Relaxed structures: Ti3Se2

In Ti3Se2, one Se atom in 10 was replaced by P, Cl or Te. All runs used one cell of 25 atoms, in which the atoms and the lattice relaxed.

Ti3Se2 (I4/mmm), relaxed in r2SCAN+D3(BJ) (our DFT code):
{"group": "I4/mmm", "cell": {"a": 3.349, "c": 16.274}, "sites": [["Se", "4e", 0, 0, 0.162], ["Ti", "2a", 0, 0, 0], ["Ti", "4e", 0, 0, 0.4005]]}

Ti3Se2 (I4/mmm), relaxed in rVV10 (our DFT code):
{"group": "I4/mmm", "cell": {"a": 3.39, "c": 16.7}, "sites": [["Se", "4e", 0, 0, 0.1608], ["Ti", "2a", 0, 0, 0], ["Ti", "4e", 0, 0, 0.403]]}

Ti3Se2 (I4/mmm), relaxed in vdW-DF3-opt1 (Quantum ESPRESSO):
{"group": "I4/mmm", "cell": {"a": 3.344, "c": 16.224}, "sites": [["Se", "4e", 0, 0, 0.1626], ["Ti", "2a", 0, 0, 0], ["Ti", "4e", 0, 0, 0.401]]}

P substituting for Se in Ti3Se2 (I4/mmm), 1 in 10, relaxed in r2SCAN+D3(BJ) (our DFT code):
{"group": "I4", "cell": {"a": 7.481, "c": 16.192}, "sites": [["P", "2a", 0, 0, 0.7522], ["Se", "2a", 0, 0, 0.4367], ["Se", "8c", 0.0984, 0.3003, 0.263], ["Se", "8c", 0.0999, 0.2993, 0.9371], ["Ti", "2a", 0, 0, 0.0003], ["Ti", "2a", 0, 0, 0.201], ["Ti", "2a", 0, 0, 0.5988], ["Ti", "8c", 0.0987, 0.3008, 0.1004], ["Ti", "8c", 0.0989, 0.2945, 0.7025], ["Ti", "8c", 0.0998, 0.3006, 0.4998]]}

P substituting for Se in Ti3Se2 (I4/mmm), 1 in 10, relaxed in rVV10 (our DFT code):
{"group": "I4", "cell": {"a": 7.572, "c": 16.622}, "sites": [["P", "2a", 0, 0, 0.7498], ["Se", "2a", 0, 0, 0.4379], ["Se", "8c", 0.0983, 0.3003, 0.2619], ["Se", "8c", 0.0999, 0.2994, 0.9385], ["Ti", "2a", 0, 0, 0.0031], ["Ti", "2a", 0, 0, 0.1984], ["Ti", "2a", 0, 0, 0.5987], ["Ti", "8c", 0.0987, 0.301, 0.1004], ["Ti", "8c", 0.0988, 0.2942, 0.6998], ["Ti", "8c", 0.0999, 0.3006, 0.5024]]}

Cl substituting for Se in Ti3Se2 (I4/mmm), 1 in 10, relaxed in r2SCAN+D3(BJ) (our DFT code):
{"group": "I4", "cell": {"a": 7.466, "c": 16.267}, "sites": [["Cl", "2a", 0, 0, 0.5564], ["Se", "2a", 0, 0, 0.2375], ["Se", "8c", 0.0997, 0.2993, 0.7378], ["Se", "8c", 0.1034, 0.301, 0.0633], ["Ti", "2a", 0, 0, 0.0001], ["Ti", "2a", 0, 0, 0.3996], ["Ti", "2a", 0, 0, 0.8017], ["Ti", "8c", 0.0997, 0.2996, 0.3009], ["Ti", "8c", 0.1, 0.3, 0.9003], ["Ti", "8c", 0.1001, 0.3017, 0.4989]]}

Cl substituting for Se in Ti3Se2 (I4/mmm), 1 in 10, relaxed in rVV10 (our DFT code):
{"group": "I4", "cell": {"a": 7.559, "c": 16.69}, "sites": [["Cl", "2a", 0, 0, 0.755], ["Se", "2a", 0, 0, 0.4386], ["Se", "8c", 0.0997, 0.2995, 0.939], ["Se", "8c", 0.1039, 0.3009, 0.2621], ["Ti", "2a", 0, 0, 0.0039], ["Ti", "2a", 0, 0, 0.1976], ["Ti", "2a", 0, 0, 0.5994], ["Ti", "8c", 0.0997, 0.2996, 0.5035], ["Ti", "8c", 0.1, 0.2998, 0.1003], ["Ti", "8c", 0.1001, 0.3021, 0.6964]]}

Te substituting for Se in Ti3Se2 (I4/mmm), 1 in 10, relaxed in r2SCAN+D3(BJ) (our DFT code):
{"group": "I4", "cell": {"a": 7.521, "c": 16.504}, "sites": [["Se", "2a", 0, 0, 0.4407], ["Se", "8c", 0.1005, 0.3018, 0.9402], ["Se", "8c", 0.1005, 0.2987, 0.2588], ["Te", "2a", 0, 0, 0.7756], ["Ti", "2a", 0, 0, 0.0001], ["Ti", "2a", 0, 0, 0.1968], ["Ti", "2a", 0, 0, 0.6017], ["Ti", "8c", 0.1007, 0.2999, 0.5015], ["Ti", "8c", 0.1008, 0.2994, 0.0994], ["Ti", "8c", 0.1012, 0.3047, 0.6964]]}

Te substituting for Se in Ti3Se2 (I4/mmm), 1 in 10, relaxed in rVV10 (our DFT code):
{"group": "I4", "cell": {"a": 7.613, "c": 16.933}, "sites": [["Se", "2a", 0, 0, 0.4419], ["Se", "8c", 0.1002, 0.2986, 0.2575], ["Se", "8c", 0.1004, 0.3015, 0.9413], ["Te", "2a", 0, 0, 0.7746], ["Ti", "2a", 0, 0, 0.003], ["Ti", "2a", 0, 0, 0.1943], ["Ti", "2a", 0, 0, 0.6018], ["Ti", "8c", 0.1006, 0.2998, 0.504], ["Ti", "8c", 0.1008, 0.2995, 0.0993], ["Ti", "8c", 0.1011, 0.3043, 0.694]]}
